Relaxed structures: amorphous Ti50Bi45Ge5 oxide

A learned potential made each cell by melting and quenching, and DFT then relaxed it at 0 K.

A cell of the glass, with its volume free (Bi16Ge2O64Ti18), relaxed in r2SCAN+rVV10:
100
Lattice="11.1634 0 0 0 11.1634 0 0 0 11.1634" pbc="T T T"
Ge 1.018 4.543 0.041
O 6.326 7.317 0.282
Ti 7.717 5.959 0.445
Bi 11.128 9.72 0.363
O 2.862 4.5 0.602
O 11.047 7.541 0.582
Bi 9.79 2.71 0.842
O 6.256 10.387 0.867
O 8.796 9.25 0.976
O 9.905 0.57 1.062
O 5.187 2.597 1.093
O 3.78 6.878 1.077
Ti 8.135 11.137 1.162
O 7.65 1.803 1.268
Bi 4.008 10.147 1.292
Bi 3.042 2.24 1.373
O 0.73 5.033 1.74
O 9.055 6.159 1.754
O 6.402 5.467 1.994
Ti 5.442 7.068 2.017
O 1.499 9.929 2.02
Ti 2.669 5.836 2.21
Ti 10.918 6.494 2.461
Ti 6.445 2.559 2.632
O 3.777 0.627 2.755
Ti 8.578 8.774 2.837
O 1.55 7.079 2.883
O 7.072 7.807 2.875
O 4.647 8.732 2.917
O 8.092 10.541 2.993
O 10.443 8.334 3.062
O 4.274 6.172 3.35
O 7.824 3.45 3.435
O 6.257 1.014 3.521
O 2.669 4.286 3.502
Ti 0.761 9.441 3.588
O 0.575 2.289 3.793
O 5.012 3.197 3.753
Bi 7.991 5.592 3.762
O 10.391 5.675 4.049
O 11.007 10.81 4.3
Ti 4.537 4.83 4.535
Ti 3.864 9.04 4.546
Ti 4.541 1.271 4.57
Ge 1.786 3.238 4.618
O 2.038 9.1 4.833
O 8.535 8.855 4.861
Ti 10.627 1.353 5.019
Bi 7.21 10.733 5.01
O 8.726 1.037 5.147
O 4.514 10.623 5.117
O 3.03 2.154 5.275
O 6.152 5.206 5.456
O 9.913 3.234 5.593
O 4.559 7.857 5.646
O 5.701 1.636 5.945
O 1.114 4.13 5.969
Ti 10.414 4.982 6.037
O 3.499 5.092 5.955
Bi 7.745 2.797 6.087
O 8.701 5.831 6.126
O 0.329 1.173 6.555
O 0.38 6.362 6.732
Bi 9.166 8.1 6.709
Ti 2.094 5.651 7.036
Ti 6.779 5.866 7.154
O 7.195 7.687 7.319
Bi 0.797 10.113 7.636
Bi 4.106 2.842 7.692
Bi 4.49 8.265 7.719
O 8.128 1.574 7.799
O 8.962 10.065 7.823
O 2.714 7.142 7.91
O 10.1 4.527 7.978
O 2.889 10.162 7.982
O 5.256 6.158 8.064
O 7.42 4.413 8.157
O 2.485 4.425 8.376
O 2.549 1.587 8.508
Bi 0.567 2.454 8.524
Ti 9.024 0.422 8.788
O 5.114 1.069 8.782
O 10.971 0.434 9.022
Ti 3.704 0.111 9.296
Ti 8.923 4.399 9.345
O 0.618 9.007 9.491
O 4.75 3.667 9.642
Bi 10.874 6.933 9.686
O 9.318 2.557 9.901
O 4.632 9.716 9.949
Bi 3.773 5.623 9.971
O 8.484 6.312 9.95
O 1.545 5.942 10.219
Bi 6.743 9.22 10.296
O 8.025 11.158 10.292
Bi 6.347 2.421 10.406
O 10.442 4.831 10.663
O 3.227 0.665 11.03
O 0.883 2.766 10.994
O 7.626 4.214 11.057

A cell of the glass, with its volume free (Bi16Ge2O64Ti18), relaxed in r2SCAN+rVV10:
100
Lattice="10.9963 0 0 0 10.9963 0 0 0 10.9963" pbc="T T T"
O 3.445 4.874 0.071
O 4.007 8.161 0.094
O 0.579 0.935 0.154
O 9.127 2.28 0.183
O 1.088 3.36 0.196
Ti 7.597 3.395 0.243
Ti 1.328 5.158 0.677
O 5.167 10.878 0.709
Ti 5.128 1.644 0.929
O 5.881 4.035 1.07
O 10.585 5.481 1.133
O 1.924 7.011 1.202
O 6.308 8.422 1.207
Ti 2.169 1.728 1.31
O 8.591 7.223 1.255
O 8.914 9.961 1.292
Ti 4.089 4.594 1.741
O 2.57 0.149 1.942
O 8.411 4 1.92
Bi 4.454 9.323 2.018
O 3.786 2.594 2.102
O 4.677 6.323 2.114
Bi 10.785 10.757 2.075
O 6.572 1.895 2.233
Ti 7.881 8.829 2.217
Ti 9.119 5.709 2.261
O 2.231 4.756 2.419
O 0.989 1.937 2.891
O 6.719 10.263 2.949
O 9.273 1.112 2.995
Ti 6.848 3.742 3.054
O 7.23 5.676 3.325
Ti 7.599 0.934 3.529
O 5.154 4.246 3.54
O 10.068 5.686 3.776
Ti 5.401 6.265 3.895
O 8.499 8.52 3.903
O 5.413 8.121 4.046
Bi 1.52 6.16 4.056
Bi 10.596 2.957 4.212
O 10.735 10.155 4.25
O 7.431 2.66 4.415
O 4.67 10.802 4.566
Bi 3.403 3.423 4.712
O 3.613 5.82 4.711
Bi 1.853 0.033 4.762
Ti 5.983 9.739 4.875
O 1.241 4.273 5.066
O 7.719 10.839 5.162
Ti 9.351 9.653 5.372
O 0.264 1.502 5.636
O 10.467 7.967 5.634
O 6.046 6.069 5.676
Bi 8.686 6.514 5.689
O 2.874 1.542 6.047
O 2.01 9.269 6.035
O 4.951 3.48 6.235
O 1.766 6.663 6.527
O 8.205 8.476 6.633
Ge 0.825 8.167 6.738
O 5.652 9.306 6.682
Bi 6.122 1.56 6.862
O 9.247 2.75 6.862
Bi 3.983 7.42 6.901
O 9.975 10.623 6.856
Ti 5.958 4.878 7.051
O 9.963 5.368 7.127
Ge 10.27 1.356 7.245
O 7.621 5.621 7.595
Ti 2.654 1.59 7.815
O 6.891 3.292 7.877
Bi 0.983 4.936 7.995
Ti 7.128 9.099 7.996
Ti 8.731 4.164 8.098
O 4.686 5.639 8.091
O 4.503 1.496 8.28
O 0.686 1.801 8.312
O 2.37 10.83 8.275
O 6.936 10.932 8.339
O 2.668 3.409 8.392
O 0.279 8.241 8.38
O 3.08 8.058 8.721
O 9.502 1.15 9.029
O 6.007 8.122 9.049
O 10.297 3.947 9.207
O 8.529 9.088 9.441
Bi 4.043 9.906 9.435
Bi 0.499 10.28 9.405
Bi 4.444 3.511 9.517
O 1.23 6.084 9.936
O 7.919 4.536 9.977
Bi 7.965 0.2 10.246
Ti 10.686 2.393 10.219
Bi 9.623 7.345 10.163
O 6.41 2.029 10.548
Ti 1.997 7.785 10.621
O 2.223 9.706 10.613
O 3.559 1.859 10.787
Bi 5.684 6.886 10.848
O 0.124 8.552 10.967

A cell of the glass, with its volume free (Bi16Ge2O64Ti18), relaxed in r2SCAN+rVV10:
100
Lattice="11.2091 0 0 0 11.2091 0 0 0 11.2091" pbc="T T T"
O 3.011 8.242 0.069
Ti 5.069 8.366 0.288
O 10.923 4.267 0.622
O 4.718 10.201 0.642
Bi 10.407 0.449 0.909
Bi 2.821 3.278 0.949
O 6.749 7.365 0.916
O 10.828 9.545 1.131
O 2.796 5.716 1.434
O 1.694 0.729 1.478
O 4.885 4.19 1.478
O 7.34 2.363 1.71
Ti 2.491 7.621 1.684
O 7.996 5.051 1.79
O 4.493 7.578 1.928
O 0.728 7.043 2.329
Bi 10.044 4.784 2.43
O 8.918 0.095 2.471
Ti 7.333 6.887 2.498
O 9.155 7.395 2.513
Ti 10.72 8.323 2.523
O 2.176 9.381 2.501
Ti 6.416 3.696 2.581
O 10.162 2.592 2.685
Ti 4.147 5.67 2.705
Ti 8.583 1.83 3.041
Ge 2.011 11.071 2.958
O 6.015 5.613 3.224
O 3.552 0.337 3.592
O 5.38 2.628 3.643
O 3.137 7.17 3.737
O 6.685 8.207 3.685
Bi 4.704 9.193 3.786
O 7.916 3.533 3.994
O 3.502 4.623 4.042
O 6.106 11.055 3.985
O 0.67 0.126 4.064
O 10.908 8.86 4.229
Bi 8.109 10.178 4.538
Ti 4.943 1.106 4.592
O 8.523 1.196 4.822
O 2.32 2.417 5.174
Bi 1.554 7.074 5.196
Ti 0.333 10.123 5.508
Bi 0.248 2.127 5.569
Ti 2.735 4.116 5.623
O 0.911 4.724 5.634
Ti 7.692 2.841 5.693
Bi 5.309 6.492 5.72
O 4.702 8.662 5.929
O 6.198 1.835 6.002
O 1.842 9.2 6.045
O 4.331 0.18 6.199
O 9.792 10.114 6.221
O 6.81 4.381 6.438
O 3.059 6.147 6.39
O 7.356 7.06 6.499
O 7.24 10.523 6.561
O 0.754 0.339 6.658
O 9.632 5.615 6.795
O 9.037 2.848 6.956
O 3.864 3.776 7.055
Ti 3.512 9.779 7.312
Ti 5.764 0.537 7.444
Ti 11.154 4.727 7.415
Ti 7.963 5.648 7.446
O 0.67 2.967 7.547
Ge 8.705 10.663 7.639
O 5.337 5.972 7.798
Ti 5.498 3.801 8.056
O 9.936 0.589 8.24
O 3.361 8.337 8.269
O 0.987 5.748 8.367
Bi 6.511 8.314 8.403
O 5.042 10.344 8.389
O 2.477 10.974 8.447
O 5.224 1.972 8.455
O 8.612 9.119 8.478
O 7.43 0.562 8.648
Ti 0.524 11.187 8.619
Bi 3.371 6.256 8.787
Bi 2.62 2.358 8.867
O 7.33 4.024 8.852
Bi 8.992 2.531 9.068
O 10.215 4.371 9.138
O 7.793 6.588 9.157
O 0.087 9.662 9.436
O 4.809 4.315 9.64
O 0.825 1.197 9.908
O 5.112 7.071 10.142
O 2.017 4.062 10.308
Ti 0.263 5.141 10.305
Bi 9.693 8.608 10.392
O 6.598 9.223 10.457
Bi 6.574 5.418 10.609
O 11.132 6.805 10.675
Bi 6.766 0.079 10.766
O 3.544 1.679 10.825
O 8.864 10.834 10.868
Bi 2.779 10.798 10.979

A cell of the glass, with its volume free (Bi16GeO62Ti18), relaxed in r2SCAN+rVV10:
97
Lattice="10.9132 0 0 0 10.9132 0 0 0 10.9132" pbc="T T T"
Ti 10.815 5.316 0.02
O 8.793 5.39 0.24
Bi 1.909 2.963 0.26
O 6.786 3.417 0.548
O 8.89 0.196 0.757
Ti 7.079 5.578 0.835
O 7.21 7.45 0.927
Ti 7.84 9.123 0.862
O 10.902 3.784 1.028
O 9.737 8.787 0.965
O 3.953 9.484 1.006
O 4.227 3.577 1.13
O 0.299 6.824 1.051
O 5.206 0.767 1.29
O 3.817 6.452 1.27
O 1.294 9.416 1.306
Ti 2.487 10.842 1.282
O 1.014 1.076 1.373
Ti 2.941 7.977 1.591
Ti 10.489 10.793 1.606
Ti 5.687 2.429 1.753
O 6.732 9.701 2.235
Bi 9.154 3.141 2.396
Ti 10.844 7.947 2.543
O 6.608 5.349 2.577
Ti 4.936 10.185 2.705
O 3.145 0.129 2.948
O 9.973 1.265 2.979
O 7.155 2.105 2.958
Bi 3.959 4.679 3.034
O 1.744 7.611 3.039
O 1.906 3.948 3.098
O 10.509 9.717 3.15
O 4.256 8.52 3.24
O 4.822 2.725 3.479
O 9.686 7.053 3.561
Bi 6.838 7.291 3.784
O 10.026 4.283 4.115
Bi 8.41 10.697 4.208
O 5.513 0.043 4.357
Ge 0.865 4.09 4.495
Bi 1.26 0.447 4.723
Ti 6.271 2.331 4.678
O 5.138 6.567 4.872
Bi 3.017 7.628 4.971
O 6.636 3.924 5.314
O 0.951 5.691 5.31
Ti 9.63 6.13 5.28
O 7.826 1.442 5.425
O 7.858 6.293 5.444
O 7.469 9.043 5.405
O 1.065 2.634 5.481
O 10.071 10.535 5.619
O 3.17 0.712 5.688
O 1.517 9.228 5.722
O 3.809 4.336 5.809
Ti 4.729 10.881 6.03
O 10.213 7.661 6.339
O 4.261 9.041 6.27
O 5.361 1.819 6.396
Bi 5.568 5.298 6.509
Ti 10.859 9.369 6.754
O 9.727 5.054 6.865
Bi 3.243 2.813 7.165
O 0.81 0.432 7.327
O 2.978 6.937 7.381
Bi 7.354 8.748 7.466
Bi 7.243 1.623 7.628
Bi 0.909 6.047 7.568
O 6.181 10.53 7.562
O 1.512 4.02 7.686
Bi 10.684 2.74 7.777
Ti 3.281 8.733 7.897
O 9.23 9.679 8.064
O 3.372 10.68 8.216
O 7.176 3.88 8.462
O 1.323 9.02 8.473
Bi 8.586 5.577 8.736
O 4.302 4.041 8.808
Ti 1.589 0.115 8.907
O 4.522 8.345 9.09
O 9.059 1.392 9.157
O 1.075 1.942 9.345
O 10.18 4.343 9.293
O 5.736 1.786 9.396
O 10.493 7.052 9.564
Ti 5.869 3.61 9.747
Ti 9.187 10.697 9.753
Bi 3.721 6.159 9.945
Bi 4.961 10.67 9.961
O 7.497 9.69 10.067
O 0.089 10.326 10.163
O 1.668 5.064 10.317
O 5.953 5.547 10.262
O 2.927 0.614 10.509
Ti 0.487 8.326 10.466
O 2.258 7.829 10.617

A cell of the glass, with its volume free (Bi16Ge2O62Ti17), relaxed in r2SCAN+rVV10:
97
Lattice="11.0652 0 0 0 11.0652 0 0 0 11.0652" pbc="T T T"
O 9.945 4.093 0.434
Ti 5.06 7.331 0.549
O 3.341 0.813 0.572
Ti 10.906 9.271 0.834
O 4.83 5.74 1.306
O 8.558 6.155 1.337
O 6.423 0.025 1.478
Ti 1.619 0.728 1.543
O 4.017 8.985 1.509
Bi 5.34 1.981 1.582
Bi 11.032 5.698 1.567
O 6.313 8.233 1.83
O 9.337 8.911 1.78
O 1.195 8.492 1.953
O 11.002 11.037 2.042
O 1.16 2.352 2.231
Bi 9.041 2.394 2.274
O 3.799 3.402 2.59
O 1.759 5.112 2.706
Ti 5.689 9.89 2.836
O 6.995 2.852 2.913
Ti 4.149 5.259 2.944
Bi 8.053 7.557 2.875
O 2.355 10.719 2.859
Ti 2.668 8.917 2.977
O 9.886 4.179 3.089
O 4.819 0.64 3.2
O 3.306 6.935 3.404
Ti 2.064 3.351 3.453
O 7.22 9.855 3.803
O 5.683 5.408 3.868
Bi 10.107 10.436 3.856
O 9.367 1.313 4.073
O 4.478 9.223 4.111
O 0.004 6.427 4.168
Ti 1.791 6.288 4.499
O 2.366 1.909 4.613
O 8.403 5.79 4.618
O 3.174 4.726 4.66
O 1.87 8.381 4.714
Ti 10.177 4.817 4.838
Ti 4.097 1.05 4.86
Bi 6.65 3.8 4.923
O 0.803 3.986 4.924
O 4.912 2.556 5.134
O 0.441 10.975 5.383
Bi 4.659 7.512 5.626
O 6.795 7.98 5.674
O 5.526 0.142 5.939
Bi 7.507 10.052 6.032
O 9.473 3.572 6.061
Ti 8.327 6.807 6.117
Bi 0.759 1.996 6.221
O 3.046 0.061 6.256
O 2.187 6.172 6.383
O 9.182 8.47 6.418
Ti 3.202 4.571 6.546
O 5.038 4.77 6.499
Bi 1.559 9.55 6.508
O 9.999 5.938 6.677
O 2.588 2.929 7.1
O 3.728 8.849 7.161
O 7.567 5.616 7.271
Ti 4.542 10.501 7.334
Ti 9.295 4.49 7.679
O 6.223 9.616 7.81
O 5.355 6.986 8.01
O 7.841 3.202 8.165
O 1.277 0.934 8.338
O 10.57 10.201 8.441
O 10.918 3.934 8.501
Bi 5.769 4.961 8.502
O 3.419 4.895 8.569
Bi 10.128 8.089 8.554
O 4.087 0.31 8.878
Ti 6.374 8.143 8.954
Bi 2.829 2.117 9.207
O 8.174 8.422 9.227
Bi 2.07 6.309 9.344
O 9.011 5.588 9.442
Ti 10.975 0.39 9.717
Ge 7.995 2.318 9.666
O 9.742 1.984 9.817
O 7.122 0.847 9.889
Ge 11.045 3.52 10.233
O 5.539 8.98 10.338
O 6.493 6.509 10.432
O 0.991 2.093 10.619
O 3.498 7.246 10.587
O 10.999 7.975 10.64
Bi 3.385 9.895 10.632
O 1.203 4.894 10.727
O 7.381 3.543 10.845
Ti 8.036 5.332 10.875
O 9.784 10.615 10.888
Bi 7.651 10.124 11.031
O 1.171 10.574 10.964

A cell of the glass, with its volume free (Bi16Ge2O64Ti18), relaxed in r2SCAN+rVV10:
100
Lattice="11.1367 0 0 0 11.1367 0 0 0 11.1367" pbc="T T T"
Ge 6.12 0.136 0.016
O 0.328 3.158 0.031
Ti 11.121 5.016 0.009
O 2.063 5.03 0.243
Bi 6.006 6.104 0.224
O 8.595 8.692 0.203
O 2.708 7.867 0.253
O 8.862 2.653 0.565
O 4.597 10.644 0.64
O 2.798 2.236 1.045
O 2.019 10.322 1.034
O 7.559 11.129 1.035
O 10.369 10.881 1.245
Bi 6.8 3.025 1.541
O 10.719 5.689 1.565
O 7.711 6.261 1.617
O 5.182 4.789 1.696
O 10.729 8.238 1.763
Ti 8.5 8.005 1.942
Bi 10.416 2.018 1.989
Ti 0.659 9.774 2.056
Bi 3.446 0.622 2.239
Bi 3.994 8.137 2.318
O 6.924 8.841 2.294
O 5.357 1.689 2.798
Bi 3.365 4.579 2.91
Ti 0.065 6.932 3.021
O 1.854 8.305 2.963
Ti 7.698 10.543 2.966
O 8.683 1.094 3.159
O 9.7 3.775 3.246
O 9.103 9.497 3.27
O 1.002 11.056 3.278
O 9.385 6.929 3.522
O 3.844 6.495 3.604
Bi 8.15 5.16 3.738
O 0.977 5.375 3.774
O 4.194 9.263 4.142
O 7.145 3.139 4.196
O 0.431 2.256 4.32
O 4.459 3.714 4.546
O 6.737 10.663 4.483
Ti 5.456 2.252 4.613
Ti 0.091 4.018 4.667
O 0.13 7.896 4.776
Ti 0.829 0.387 5.088
Bi 8.717 1.984 5.18
Bi 2.345 8.2 5.219
O 4.308 0.943 5.295
Ti 5.582 9.471 5.428
O 6.569 8.025 5.533
O 10.386 10.817 5.528
O 9.534 4.39 5.628
Bi 9.484 8.753 5.566
O 1.978 10.237 5.678
O 6.731 1.822 6.219
O 0.876 4.078 6.314
O 1.303 1.322 6.695
Bi 6.539 6.01 6.676
O 4.229 8.789 6.773
O 3.735 6.013 7.024
O 6.095 10.447 7.123
Bi 3.553 0.773 7.237
O 3.226 2.957 7.254
O 8.695 0.362 7.408
O 8.502 6.296 7.375
O 10.57 8.774 7.492
Bi 10.318 5.074 7.613
Ti 7.03 0.942 7.787
Ti 1.273 2.841 7.828
O 5.586 4.331 8.081
Ti 3.999 7.521 8.101
Bi 10.655 10.956 8.105
O 10.487 2.89 8.227
Ti 3.657 4.532 8.163
O 5.945 7.239 8.275
O 8.043 8.908 8.428
O 5.306 1.521 8.506
Ti 6.33 9.202 8.489
O 1.808 4.373 8.84
O 2.308 7.913 8.812
O 7.675 2.475 8.952
O 1.832 1.81 9.348
Bi 9.648 7.79 9.278
Ti 5.766 3.093 9.45
O 4.732 8.924 9.529
O 3.867 6.055 9.588
O 6.821 10.74 9.645
Ti 9.262 2.773 9.868
O 4.003 3.467 9.906
O 9.649 4.673 9.923
O 9.628 0.872 9.956
O 10.547 9.647 9.957
O 0.498 6.506 10.059
Bi 2.812 9.669 10.177
Ge 2.272 6.529 10.275
Ti 2.241 3.082 10.659
O 6.723 4.286 10.69
Ti 9.268 10.517 11.037
O 5.865 1.877 11.118
